Y2Pd2Pt4Si (C2/m)

Y2Pd2Pt4Si was modelled from Y2Pt6Si (R-3m; itself a constructed crystal) by replacing 33.3% of the Pt by Pd in an ordered pattern.

We optimised the atoms and lattice with plane-wave r2SCAN in VASP, keeping the symmetry. For comparison we relaxed it with PBEsol (GPAW) and the machine-learned potential PET-MAD-S 1.6.

Computing times, on virtual CPUs of a shared Intel Xeon server
Method | k-points | One run
r2SCAN (VASP) | 7×7×7 | not given
r2SCAN (GPAW) | 7×7×7 | 9.7 min on 8 CPUs
PBEsol (GPAW) | 7×7×7 | 3.4 min on 8 CPUs
PET-MAD-S 1.6 | n/a | under 1 s on 1 CPU
PBEsol+DMFT (w2dynamics) | 8×8×8 | not given
One run is the wall time to compute the 9-atom cell from scratch, at fixed geometry with those k-points, plus any analysis of its bands, orbitals and charges, which differs between methods. DMFT's k-points and times are for primitive cells, which can have fewer atoms, and one run covers its bands and all the iterations of its loop.

The density of states is a broadened average over interpolated bands, and can be 20% or more from the value at the Fermi level itself.

The crystal is monoclinic (C2/m). Its primitive cell in JSON:
{"lattice_angstrom": [[2.8108, 1.6266, 5.7037], [-2.8615, 1.6521, 5.7216], [-0.0033, -3.2476, 5.7037]], "species": ["Si", "Y", "Y", "Pd", "Pd", "Pt", "Pt", "Pt", "Pt"], "fractional": [[0.0, 0.0, 0.0], [0.281, 0.2694, 0.281], [0.719, 0.7306, 0.719], [0.7322, 0.2239, 0.7322], [0.2678, 0.7761, 0.2678], [0.7371, 0.7245, 0.2424], [0.2629, 0.2755, 0.7576], [0.2424, 0.7245, 0.7371], [0.7576, 0.2755, 0.2629]]}

Method | Formation energy (eV/atom) | Volume per atom (Å³) | Bulk modulus (GPa) | Density of states within 0.4 eV of E_F (states/eV per atom)
r2SCAN | −1.121 | 17.59 | n/a | 0.30
PBEsol | −1.037 | 17.21 | n/a | 0.31
PET-MAD-S 1.6 | −1.098 | 17.67 | 152 | n/a

It has no band gap in r2SCAN. Dynamical mean-field theory (PBEsol+DMFT in w2dynamics; U = 5.1 eV and J = 0.7 eV on Pd d) describes the paramagnet at 600 K. Such results depend on U and J. The paramagnet is a Fermi liquid. It has a mass enhancement of 1.0 and no large unscreened d moment.

At 0 K, PET-MAD-S 1.6 finds it unstable, with imaginary vibration in a supercell of 72 atoms (down to 41i cm⁻¹).